Relaxed structures from a DFT study of these cases:
- an O vacancy with added 2 H near the interface of nitrided SiO2 on the polar faces of 4H-SiC
- an O vacancy near the interface of nitrided SiO2 on the polar faces of 4H-SiC

They can include metastable forms and reference structures, such as a clean host or a free molecule. Learned potentials proposed many of the starting structures, and made any amorphous part.

A periodic cell (C83H5N13O61Si122, charge +1, net moment 1 μB), relaxed in r2SCAN:
284
Lattice="11.0972 0 0 -0.4268 11.089 0 -0.4669 -0.38 26.8402" pbc="T T T"
C 7.987 0.691 0.533
C 2.028 2.047 0.705
C 6.343 6.503 0.745
C 3.287 7.277 0.685
C 0.21 7.935 0.679
C 10.132 2.926 0.789
N 5.005 1.367 0.917
C 1.217 5.045 0.859
N 8.376 8.773 0.88
N 5.406 9.555 0.858
N 2.449 10.237 0.934
N 10.544 10.958 0.891
N 7.096 3.596 0.965
N 4.194 4.273 0.967
N 9.252 5.811 1
Si 7.105 9.996 1.24
Si 1.577 0.313 1.349
Si 9.73 1.123 1.297
Si 6.682 1.891 1.339
Si 5.028 7.841 1.266
Si 1.993 8.539 1.322
Si 10.047 9.276 1.285
Si 4.138 10.747 1.348
Si 3.757 2.577 1.351
Si 0.765 3.319 1.417
Si 8.779 4.123 1.42
Si 5.843 4.765 1.426
Si 2.945 5.503 1.416
Si 8.051 7.063 1.392
Si -0.157 6.236 1.457
C 1.576 0.368 3.244
C 9.684 1.122 3.207
C 6.709 1.845 3.235
C 4.993 7.76 3.187
C 1.99 8.486 3.223
C 10.126 9.227 3.206
C 7.13 10.017 3.175
C 4.14 10.722 3.239
C 3.71 2.58 3.252
C 0.745 3.321 3.288
C 8.833 4.075 3.292
C 5.855 4.816 3.297
C 2.881 5.551 3.288
C -0.119 6.274 3.312
C 7.982 7.043 3.271
Si 6.699 8.284 3.841
Si 3.709 8.994 3.846
Si 8.838 10.476 3.834
Si 6.275 0.127 3.86
Si 3.285 0.859 3.88
Si 0.299 1.594 3.877
Si 8.407 2.341 3.877
Si 5.422 3.076 3.887
Si 2.452 3.817 3.905
Si 10.548 4.548 3.915
Si 7.558 5.314 3.91
Si 4.58 6.05 3.893
Si 1.59 6.774 3.897
Si 9.692 7.525 3.896
Si 0.722 9.73 3.864
C 8.837 10.472 5.749
C 6.273 0.123 5.764
C 3.286 0.863 5.78
C 0.299 1.599 5.778
C 8.411 2.338 5.776
C 5.423 3.079 5.782
C 2.442 3.822 5.797
C 10.549 4.556 5.803
C 7.56 5.307 5.797
C 4.573 6.049 5.786
C 1.586 6.78 5.793
C 9.692 7.522 5.79
C 6.694 8.268 5.753
C 3.708 8.991 5.758
C 0.726 9.732 5.77
Si 1.581 0.367 6.395
Si 9.689 1.104 6.388
Si 6.702 1.845 6.388
Si 3.717 2.586 6.406
Si 0.734 3.324 6.407
Si 8.836 4.066 6.401
Si 5.848 4.811 6.398
Si 2.866 5.551 6.41
Si -0.123 6.288 6.406
Si 7.978 7.037 6.396
Si 4.993 7.772 6.392
Si 2.006 8.505 6.402
Si 10.118 9.248 6.394
Si 7.126 9.985 6.38
Si 4.138 10.715 6.388
C 1.583 0.371 8.294
C 9.691 1.104 8.284
C 6.699 1.848 8.276
C 3.715 2.59 8.302
C 0.734 3.327 8.304
C 8.835 4.069 8.29
C 5.844 4.811 8.287
C 2.861 5.549 8.306
C -0.124 6.288 8.299
C 7.979 7.035 8.292
C 4.99 7.766 8.287
C 2.001 8.506 8.305
C 10.119 9.249 8.294
C 7.124 9.982 8.277
C 4.133 10.713 8.289
Si -0.119 -0.119 8.921
Si 7.976 0.617 8.899
Si 4.995 1.349 8.907
Si 2.012 2.089 8.927
Si 10.117 2.833 8.898
Si 7.12 3.575 8.899
Si 4.144 4.319 8.927
Si 1.154 5.059 8.929
Si 9.265 5.8 8.91
Si 6.269 6.537 8.914
Si 3.285 7.276 8.927
Si 0.291 8.011 8.934
Si 8.409 8.763 8.912
Si 5.416 9.484 8.915
Si 2.426 10.228 8.934
C -0.114 -0.11 10.832
C 7.971 0.618 10.792
C 4.995 1.345 10.797
C 2.014 2.09 10.843
C 10.116 2.833 10.792
C 7.118 3.577 10.788
C 4.15 4.325 10.833
C 1.153 5.057 10.845
C 9.266 5.799 10.808
C 6.272 6.538 10.814
C 3.276 7.276 10.828
C 8.411 8.773 10.811
C 5.406 9.475 10.819
C 0.278 8.007 10.851
C 2.416 10.222 10.854
Si 9.675 1.108 11.394
Si 6.695 1.855 11.412
Si 3.74 2.589 11.426
Si 0.721 3.322 11.398
Si 8.825 4.066 11.372
Si 5.866 4.816 11.444
Si 7.985 7.045 11.406
Si 7.109 9.986 11.419
Si 4.135 10.715 11.437
Si 1.584 0.372 11.494
Si 2.868 5.557 11.459
Si -0.136 6.279 11.476
Si 4.983 7.748 11.46
Si 1.983 8.486 11.471
Si 10.111 9.267 11.46
C 8.824 4.054 13.239
C 9.661 1.116 13.273
C 6.699 1.856 13.29
C 3.797 2.582 13.301
C 0.832 3.34 13.298
C 7.998 7.058 13.273
C 7.093 9.99 13.308
C 4.126 10.707 13.324
C 5.911 4.829 13.363
C 2.892 5.571 13.362
C 4.974 7.732 13.384
C 1.966 8.466 13.36
C 10.106 9.31 13.373
C 1.594 0.384 13.514
C -0.145 6.267 13.452
Si 10.491 4.496 13.849
Si 6.254 0.143 13.921
Si 0.228 1.609 13.867
Si 8.394 2.353 13.914
Si 2.557 3.824 13.881
Si 7.643 5.341 13.884
Si 6.692 8.252 13.926
Si 3.684 8.981 13.914
Si 8.763 10.521 13.926
Si 3.357 0.894 13.999
Si 5.488 3.112 13.97
Si 4.596 5.991 14.031
Si 9.655 7.602 13.956
Si 1.585 6.723 14.082
Si 0.718 9.702 14.074
C 0.109 3.142 14.882
H 8.419 2.401 15.389
H 6.708 8.217 15.403
O 8.012 5.418 15.491
O 3.493 8.941 15.539
O 8.544 10.725 15.547
O 3.661 1.018 15.613
H 0.866 3.361 15.636
N 6.261 0.311 15.657
N 5.459 3.087 15.727
O 4.591 5.67 15.663
N 9.498 7.776 15.666
N 0.742 9.409 15.816
N 1.655 6.783 15.856
Si 5.109 1.454 16.285
Si 2.151 8.431 16.298
Si 9.009 6.303 16.419
Si 7.204 10.803 16.519
Si 5.047 4.482 16.708
O 10.398 5.434 16.66
Si -0.622 8.771 16.703
H 6.996 9.461 17.052
Si 0.634 6.254 17.184
O 7.814 0.766 17.736
O 6.146 5.175 17.686
O 8.245 6.739 17.739
O 0.032 7.676 17.716
O 3.949 3.905 17.791
O 2.604 8.416 17.822
O 9.751 9.69 17.82
O 4.943 1.501 17.896
Si 6.896 6.334 18.528
O 1.173 5.65 18.604
Si 4.03 2.576 18.74
O 5.997 7.67 18.712
O 0.335 0.626 18.783
O 2.55 1.972 18.947
Si 10.032 10.484 19.209
Si 7.622 0.396 19.306
Si 2.492 8.838 19.37
O 6.045 10.331 19.439
O 2.123 10.411 19.386
Si 1.758 0.727 19.56
O 9.041 -0.179 19.785
Si 5.561 8.807 19.792
O 7.458 5.775 19.923
Si 0.695 6.365 20.032
O 3.966 8.729 20.003
O 7.431 1.779 20.108
O 10.154 6.211 20.109
O 1.439 7.827 20.084
O 4.653 2.811 20.2
O -0.364 9.806 20.54
Si 8.821 5.522 20.764
O 8.955 3.9 20.905
O 1.422 0.861 21.152
O 6.235 8.381 21.189
Si 7.929 2.718 21.348
O 1.205 5.637 21.387
Si 5.138 2.619 21.732
Si 0.217 10.669 21.816
O 6.555 3.391 21.904
O 5.452 1.075 22.138
O 7.611 10.392 22.138
O 8.572 6.181 22.207
O 8.642 1.813 22.488
Si 6.615 9.187 22.526
O 3.983 3.115 22.732
O 10.53 0.035 22.758
O 1.271 9.899 22.777
Si 8.972 0.306 22.986
Si 1.3 5.769 22.993
O 5.315 9.812 23.243
O 2.353 6.911 23.434
Si 5.283 0.241 23.518
O 1.833 4.36 23.547
Si 7.732 6.613 23.499
O 7.341 8.169 23.505
O 6.402 5.701 23.652
O -0.096 6.116 23.72
O 3.719 0.226 23.841
Si 3.19 3.649 24.027
Si 2.045 10.35 24.138
O 8.614 -0.006 24.552
O 4.595 7.306 24.692
O 6.137 0.869 24.766
O 4.207 4.665 24.769
Si 5.302 5.849 24.818
O 8.639 6.502 24.811
Si 2.998 7.516 24.779
O 2.586 9.054 24.913
O 1.513 0.117 25.112
O 2.656 2.519 25.058
Si 10.135 6.033 25.086
O -0.051 2.138 25.197
O 8.276 2.355 25.336
Si 7.601 0.856 25.495
O 10.001 4.451 25.455
Si 1.429 1.638 25.666
Si 9.741 2.895 25.808
O 2.524 6.696 26.109
O -0.284 7.131 26.111
O 6.136 5.846 26.198
H 0.793 4.67 26.609

A periodic cell (C83H5N13O61Si122, charge +1, net moment 1 μB), relaxed in r2SCAN:
284
Lattice="11.0972 0 0 -0.4268 11.089 0 -0.4669 -0.38 26.8402" pbc="T T T"
C 7.987 0.693 0.534
C 2.027 2.049 0.705
C 6.343 6.504 0.745
C 3.286 7.279 0.687
C 0.209 7.938 0.679
C 10.131 2.929 0.788
N 5.005 1.367 0.916
C 1.216 5.047 0.857
N 8.376 8.775 0.879
N 5.406 9.556 0.857
N 2.449 10.239 0.933
N 10.544 10.96 0.89
N 7.095 3.597 0.964
N 4.194 4.273 0.965
N 9.251 5.813 0.999
Si 7.104 9.998 1.239
Si 1.577 0.314 1.348
Si 9.73 1.125 1.296
Si 6.681 1.892 1.338
Si 5.028 7.842 1.265
Si 1.993 8.54 1.322
Si 10.047 9.278 1.284
Si 4.138 10.747 1.348
Si 3.757 2.578 1.35
Si 0.765 3.321 1.415
Si 8.778 4.124 1.418
Si 5.843 4.766 1.424
Si 2.945 5.504 1.415
Si 8.05 7.065 1.391
Si -0.157 6.238 1.455
C 1.577 0.368 3.242
C 9.684 1.123 3.205
C 6.709 1.845 3.234
C 4.993 7.761 3.186
C 1.991 8.486 3.222
C 10.126 9.228 3.203
C 7.129 10.018 3.174
C 4.141 10.722 3.239
C 3.711 2.58 3.251
C 0.746 3.322 3.286
C 8.832 4.076 3.29
C 5.855 4.816 3.294
C 2.881 5.552 3.285
C -0.119 6.275 3.309
C 7.981 7.045 3.27
Si 6.698 8.286 3.842
Si 3.71 8.994 3.847
Si 8.837 10.477 3.831
Si 6.276 0.128 3.86
Si 3.286 0.858 3.878
Si 0.3 1.593 3.873
Si 8.407 2.341 3.874
Si 5.424 3.077 3.885
Si 2.453 3.817 3.902
Si 10.547 4.549 3.91
Si 7.557 5.316 3.907
Si 4.581 6.051 3.89
Si 1.591 6.775 3.894
Si 9.691 7.527 3.892
Si 0.722 9.729 3.862
C 8.835 10.471 5.745
C 6.274 0.124 5.766
C 3.288 0.861 5.78
C 0.3 1.597 5.773
C 8.411 2.338 5.774
C 5.427 3.079 5.781
C 2.445 3.821 5.792
C 10.549 4.556 5.796
C 7.557 5.31 5.793
C 4.575 6.051 5.782
C 1.587 6.778 5.788
C 9.69 7.525 5.785
C 6.693 8.271 5.756
C 3.71 8.991 5.759
C 0.727 9.728 5.767
Si 1.581 0.362 6.39
Si 9.69 1.101 6.379
Si 6.705 1.844 6.391
Si 3.722 2.586 6.402
Si 0.735 3.323 6.399
Si 8.834 4.069 6.391
Si 5.847 4.812 6.397
Si 2.871 5.55 6.403
Si -0.125 6.291 6.397
Si 7.977 7.039 6.394
Si 4.992 7.771 6.397
Si 2.008 8.501 6.401
Si 10.117 9.249 6.391
Si 7.127 9.987 6.384
Si 4.14 10.715 6.39
C 1.584 0.361 8.285
C 9.692 1.099 8.273
C 6.704 1.845 8.287
C 3.724 2.589 8.294
C 0.735 3.326 8.29
C 8.828 4.073 8.277
C 5.84 4.811 8.289
C 2.868 5.547 8.293
C -0.128 6.295 8.284
C 7.976 7.037 8.291
C 4.988 7.764 8.295
C 2.006 8.499 8.304
C 10.118 9.253 8.292
C 7.126 9.984 8.288
C 4.139 10.712 8.293
Si -0.118 -0.115 8.918
Si 7.989 0.617 8.909
Si 4.995 1.348 8.911
Si 2.021 2.079 8.906
Si 10.108 2.83 8.868
Si 7.116 3.579 8.893
Si 4.139 4.317 8.932
Si 1.159 5.072 8.901
Si 9.264 5.802 8.897
Si 6.268 6.535 8.919
Si 3.283 7.263 8.941
Si 0.293 8.017 8.926
Si 8.412 8.762 8.916
Si 5.419 9.48 8.923
Si 2.431 10.22 8.932
C 10.099 2.835 10.744
C -0.107 -0.106 10.841
C 7.996 0.623 10.829
C 4.99 1.34 10.815
C 2.024 2.076 10.795
C 7.111 3.579 10.787
C 4.14 4.317 10.846
C 1.153 5.081 10.786
C 9.264 5.807 10.799
C 6.271 6.531 10.821
C 0.279 8.022 10.833
C 8.415 8.771 10.816
C 5.417 9.466 10.829
C 2.428 10.21 10.843
C 3.272 7.249 10.857
Si 0.725 3.335 11.289
Si 8.827 4.075 11.334
Si 9.722 1.132 11.414
Si 6.689 1.854 11.385
Si 3.719 2.586 11.444
Si 7.982 7.043 11.411
Si 7.119 9.978 11.436
Si 4.14 10.698 11.442
Si 1.604 0.367 11.49
Si 5.852 4.814 11.456
Si 2.84 5.521 11.501
Si -0.128 6.296 11.454
Si 4.979 7.733 11.474
Si 1.983 8.479 11.473
Si 10.114 9.27 11.466
C 0.7 3.35 13.074
C 8.82 4.072 13.242
C 6.687 1.854 13.316
C 3.742 2.577 13.329
C 7.992 7.054 13.279
C 7.115 9.987 13.325
C 4.149 10.681 13.327
C 1.626 0.361 13.441
C 9.755 1.163 13.425
C 5.891 4.822 13.379
C -0.157 6.297 13.382
C 4.961 7.7 13.397
C 1.965 8.452 13.361
C 10.107 9.319 13.377
C 2.822 5.468 13.461
Si 8.406 2.359 13.597
Si 10.56 4.505 13.813
Si 6.263 0.109 13.937
Si 7.624 5.346 13.902
Si 9.665 7.598 13.947
Si 6.686 8.237 13.936
Si 3.678 8.957 13.921
Si 3.364 0.86 13.989
Si 0.471 1.757 13.987
Si 5.434 3.122 13.987
Si 2.313 3.663 13.952
Si 8.788 10.527 13.967
Si 4.545 5.95 14.057
Si 1.549 6.708 14.091
Si 0.729 9.715 14.057
H 10.588 4.217 15.249
C 1.44 2.676 15.37
H 6.707 8.209 15.414
O 8.021 5.417 15.502
O 3.486 8.907 15.544
O 3.691 0.952 15.606
O 8.547 10.708 15.584
N 6.283 0.308 15.666
N 5.45 3.071 15.743
O 4.571 5.644 15.692
N 9.527 7.772 15.664
N 0.749 9.434 15.808
N 1.595 6.783 15.873
Si 5.109 1.429 16.294
Si 2.133 8.425 16.309
H 1.527 2.592 16.448
Si 8.974 6.341 16.452
Si 7.204 10.78 16.546
Si 5.044 4.468 16.734
Si -0.613 8.8 16.698
O 10.307 5.494 16.893
H 6.979 9.443 17.084
Si 0.6 6.288 17.24
O 7.804 0.763 17.747
O 6.139 5.165 17.71
O 8.127 6.867 17.689
O 0.061 7.749 17.744
O 3.943 3.89 17.806
O 2.62 8.409 17.83
O 9.741 9.722 17.808
O 4.929 1.481 17.903
Si 6.849 6.367 18.532
O 1.198 5.691 18.638
Si 4.019 2.559 18.748
O 5.901 7.662 18.748
O 0.289 0.664 18.804
O 2.528 1.979 18.939
Si 10.011 10.495 19.21
Si 7.605 0.396 19.319
O 2.074 10.423 19.338
Si 2.468 8.856 19.369
O 6.019 10.34 19.447
Si 1.727 0.739 19.556
O 9.014 -0.201 19.794
Si 5.517 8.825 19.818
O 7.474 5.812 19.901
O 3.926 8.789 20.046
O 7.426 1.785 20.111
O 10.159 6.235 20.123
Si 0.7 6.388 20.059
O 1.43 7.854 20.115
O 4.639 2.786 20.209
O -0.375 9.818 20.537
Si 8.821 5.542 20.759
O 8.941 3.917 20.896
O 1.424 0.862 21.155
O 6.21 8.397 21.205
Si 7.922 2.733 21.346
O 1.209 5.645 21.403
Si 5.131 2.618 21.741
Si 0.208 10.674 21.816
O 6.544 3.402 21.898
O 7.593 10.41 22.144
O 5.456 1.08 22.155
O 8.562 6.191 22.204
O 8.637 1.83 22.487
Si 6.606 9.199 22.538
O 3.976 3.12 22.737
O 10.52 0.047 22.753
O 1.258 9.903 22.781
Si 8.962 0.322 22.985
Si 1.3 5.776 23.008
O 5.311 9.817 23.27
O 2.355 6.917 23.442
Si 5.277 0.247 23.534
Si 7.728 6.623 23.499
O 7.346 8.181 23.507
O 1.829 4.366 23.564
O 6.395 5.715 23.65
O -0.1 6.125 23.724
O 3.71 0.233 23.842
Si 3.188 3.654 24.035
Si 2.036 10.355 24.139
O 8.608 0.006 24.551
O 4.594 7.314 24.704
O 6.128 0.88 24.781
O 4.207 4.671 24.772
Si 5.301 5.856 24.82
O 8.634 6.507 24.811
Si 2.997 7.524 24.785
O 2.583 9.062 24.915
O 1.505 0.121 25.113
O 2.657 2.521 25.064
Si 10.129 6.039 25.088
O -0.051 2.146 25.196
O 8.272 2.362 25.338
Si 7.597 0.864 25.5
O 9.996 4.457 25.456
Si 1.427 1.642 25.667
Si 9.739 2.9 25.808
O 2.52 6.702 26.111
O -0.287 7.136 26.111
O 6.139 5.847 26.198
H 0.793 4.672 26.607

A periodic cell (C83H5N13O61Si122, charge +2), relaxed in r2SCAN:
284
Lattice="11.0972 0 0 -0.4268 11.089 0 -0.4669 -0.38 26.8402" pbc="T T T"
C 7.994 0.686 0.538
C 2.035 2.041 0.71
C 6.351 6.496 0.749
C 3.293 7.272 0.691
C 0.216 7.931 0.685
C 10.139 2.922 0.793
N 5.013 1.36 0.922
C 1.224 5.039 0.863
N 8.384 8.767 0.885
N 5.414 9.549 0.863
N 2.457 10.231 0.94
N 10.551 10.952 0.897
N 7.104 3.589 0.972
N 4.202 4.266 0.972
N 9.259 5.805 1.007
Si 7.113 9.991 1.238
Si 1.584 0.307 1.349
Si 9.737 1.118 1.296
Si 6.689 1.884 1.34
Si 5.037 7.834 1.264
Si 2 8.533 1.325
Si 10.055 9.271 1.287
Si 4.146 10.74 1.348
Si 3.764 2.57 1.351
Si 0.772 3.313 1.418
Si 8.786 4.116 1.421
Si 5.851 4.759 1.427
Si 2.953 5.496 1.416
Si 8.058 7.057 1.394
Si -0.149 6.23 1.458
C 1.585 0.36 3.248
C 9.693 1.115 3.211
C 6.718 1.838 3.24
C 5.002 7.752 3.19
C 1.999 8.478 3.228
C 10.134 9.22 3.211
C 7.138 10.009 3.178
C 4.149 10.714 3.243
C 3.719 2.572 3.257
C 0.754 3.314 3.293
C 8.841 4.068 3.297
C 5.864 4.808 3.302
C 2.889 5.543 3.292
C -0.111 6.266 3.317
C 7.99 7.036 3.277
Si 6.707 8.278 3.841
Si 3.718 8.985 3.844
Si 8.846 10.47 3.833
Si 6.284 0.119 3.858
Si 3.294 0.85 3.878
Si 0.308 1.586 3.876
Si 8.416 2.333 3.876
Si 5.431 3.068 3.886
Si 2.461 3.809 3.904
Si 10.556 4.54 3.914
Si 7.567 5.306 3.91
Si 4.589 6.043 3.891
Si 1.599 6.766 3.895
Si 9.7 7.518 3.895
Si 0.73 9.722 3.863
C 6.284 0.114 5.767
C 3.297 0.852 5.785
C 0.309 1.589 5.783
C 8.421 2.33 5.781
C 5.434 3.069 5.787
C 2.453 3.812 5.801
C 10.559 4.546 5.807
C 7.568 5.299 5.803
C 4.582 6.041 5.79
C 1.595 6.769 5.795
C 9.701 7.514 5.794
C 6.703 8.261 5.76
C 3.719 8.981 5.76
C 0.737 9.721 5.774
C 8.846 10.465 5.754
Si 1.591 0.356 6.391
Si 9.7 1.096 6.383
Si 6.714 1.834 6.385
Si 3.729 2.576 6.402
Si 0.744 3.315 6.403
Si 8.846 4.058 6.397
Si 5.856 4.803 6.394
Si 2.876 5.541 6.406
Si -0.113 6.28 6.402
Si 7.986 7.03 6.392
Si 5.001 7.762 6.392
Si 2.018 8.492 6.396
Si 10.127 9.24 6.389
Si 7.136 9.978 6.379
Si 4.15 10.705 6.382
C 1.596 0.356 8.298
C 9.704 1.097 8.29
C 6.713 1.835 8.286
C 3.729 2.578 8.307
C 0.746 3.317 8.307
C 8.844 4.059 8.296
C 5.85 4.802 8.29
C 2.87 5.536 8.309
C -0.114 6.28 8.302
C 7.986 7.027 8.295
C 4.998 7.754 8.296
C 2.015 8.489 8.303
C 10.127 9.242 8.294
C 7.136 9.975 8.289
C 4.15 10.7 8.29
Si 7.996 0.607 8.901
Si 5.007 1.334 8.898
Si 2.025 2.075 8.918
Si 10.13 2.825 8.89
Si 7.124 3.567 8.887
Si 4.151 4.309 8.926
Si 1.165 5.051 8.923
Si 9.272 5.795 8.898
Si 6.278 6.526 8.914
Si 3.293 7.257 8.932
Si 0.304 8.008 8.922
Si 8.421 8.753 8.912
Si 5.429 9.47 8.916
Si 2.445 10.208 8.921
Si -0.535 10.961 8.912
C -0.097 -0.119 10.839
C 8.002 0.613 10.825
C 5.008 1.322 10.804
C 2.033 2.069 10.837
C 10.133 2.832 10.803
C 7.118 3.567 10.783
C 4.153 4.309 10.843
C 1.158 5.05 10.845
C 9.271 5.802 10.804
C 6.279 6.524 10.82
C 0.289 8.013 10.833
C 8.422 8.764 10.816
C 5.426 9.456 10.826
C 2.444 10.192 10.833
C 3.283 7.245 10.851
Si 8.824 4.074 11.327
Si 9.722 1.109 11.392
Si 6.701 1.843 11.376
Si 3.755 2.571 11.415
Si 0.756 3.311 11.383
Si 5.864 4.809 11.449
Si 7.986 7.039 11.41
Si 7.125 9.968 11.431
Si 4.151 10.685 11.436
Si 1.621 0.333 11.463
Si 2.863 5.527 11.482
Si -0.127 6.298 11.456
Si 4.99 7.727 11.469
Si 1.992 8.466 11.467
Si 10.119 9.258 11.461
C 8.786 4.078 13.223
C 6.698 1.843 13.315
C 3.791 2.555 13.294
C 0.678 3.37 13.297
C 7.992 7.057 13.28
C 7.109 9.981 13.323
C 4.149 10.675 13.325
C 1.648 0.316 13.406
C 9.736 1.14 13.405
C 5.892 4.822 13.377
C 2.845 5.493 13.444
C -0.162 6.319 13.377
C 4.967 7.702 13.396
C 1.972 8.435 13.357
C 10.106 9.319 13.377
Si 8.403 2.361 13.591
Si 10.455 4.59 13.833
Si 6.261 0.102 13.944
Si 0.414 1.582 13.883
Si 2.491 3.717 13.852
Si 7.608 5.359 13.909
Si 6.686 8.237 13.94
Si 3.682 8.95 13.924
Si 3.372 0.85 13.984
Si 5.471 3.12 13.992
Si 9.655 7.61 13.956
Si 8.77 10.505 13.973
Si 4.569 5.964 14.063
Si 1.544 6.71 14.104
Si 0.734 9.678 14.055
C 1.235 2.881 14.91
H 10.337 4.385 15.258
H 6.706 8.21 15.417
O 8.018 5.432 15.504
O 3.487 8.899 15.544
O 3.666 0.982 15.595
O 8.529 10.728 15.579
N 6.262 0.304 15.667
N 5.449 3.072 15.74
H 0.686 3.423 15.671
O 4.568 5.642 15.688
N 9.528 7.78 15.669
N 0.756 9.43 15.8
N 1.59 6.774 15.877
Si 5.093 1.431 16.298
Si 2.139 8.419 16.322
Si 8.962 6.359 16.47
Si 7.189 10.785 16.556
Si 5.046 4.472 16.744
Si -0.611 8.814 16.703
O 10.294 5.515 16.933
H 6.975 9.44 17.078
Si 0.596 6.302 17.267
O 7.786 0.771 17.748
O 6.141 5.175 17.707
O 8.1 6.9 17.686
O 0.07 7.771 17.747
O 3.938 3.89 17.799
O 2.628 8.399 17.837
O 9.745 9.744 17.797
O 4.911 1.483 17.9
Si 6.837 6.38 18.546
O 1.203 5.701 18.65
O 0.274 0.682 18.811
Si 4.007 2.563 18.756
O 5.876 7.664 18.758
O 2.517 1.988 18.938
Si 10.005 10.505 19.215
Si 7.592 0.399 19.326
O 2.054 10.426 19.308
Si 2.46 8.864 19.377
O 6.006 10.344 19.441
Si 1.717 0.746 19.555
O 9 -0.211 19.784
Si 5.504 8.833 19.83
O 7.48 5.819 19.898
O 7.424 1.789 20.112
O 10.162 6.235 20.125
Si 0.701 6.391 20.08
O 1.423 7.861 20.12
O 3.913 8.807 20.06
O 4.638 2.788 20.208
O -0.379 9.825 20.535
Si 8.823 5.543 20.765
O 8.939 3.918 20.892
O 1.433 0.857 21.155
O 6.207 8.404 21.208
Si 7.919 2.737 21.35
O 1.215 5.645 21.415
Si 5.129 2.621 21.745
Si 0.21 10.675 21.821
O 6.54 3.409 21.896
O 7.596 10.412 22.142
O 5.458 1.084 22.158
O 8.565 6.19 22.209
O 8.633 1.833 22.489
Si 6.611 9.203 22.544
O 3.972 3.122 22.737
O 10.521 0.056 22.752
O 1.257 9.899 22.784
Si 8.963 0.325 22.986
Si 1.306 5.773 23.022
O 5.317 9.821 23.277
O 2.366 6.912 23.45
Si 5.278 0.249 23.538
Si 7.732 6.623 23.505
O 7.352 8.182 23.508
O 1.828 4.362 23.578
O 6.399 5.715 23.655
O -0.095 6.128 23.731
O 3.71 0.231 23.84
Si 3.191 3.651 24.042
Si 2.039 10.35 24.141
O 8.608 0.004 24.55
O 4.602 7.311 24.724
O 6.128 0.883 24.787
O 4.212 4.667 24.779
Si 5.306 5.851 24.827
O 8.637 6.505 24.817
Si 3.005 7.522 24.793
O 2.589 9.059 24.918
O 1.509 0.114 25.119
O 2.666 2.516 25.071
Si 10.132 6.037 25.093
O -0.045 2.143 25.201
O 8.277 2.36 25.345
Si 7.599 0.863 25.5
O 10.001 4.455 25.463
Si 1.433 1.637 25.669
Si 9.745 2.897 25.811
O 2.52 6.699 26.118
O -0.283 7.13 26.12
O 6.148 5.832 26.205
H 0.8 4.664 26.612
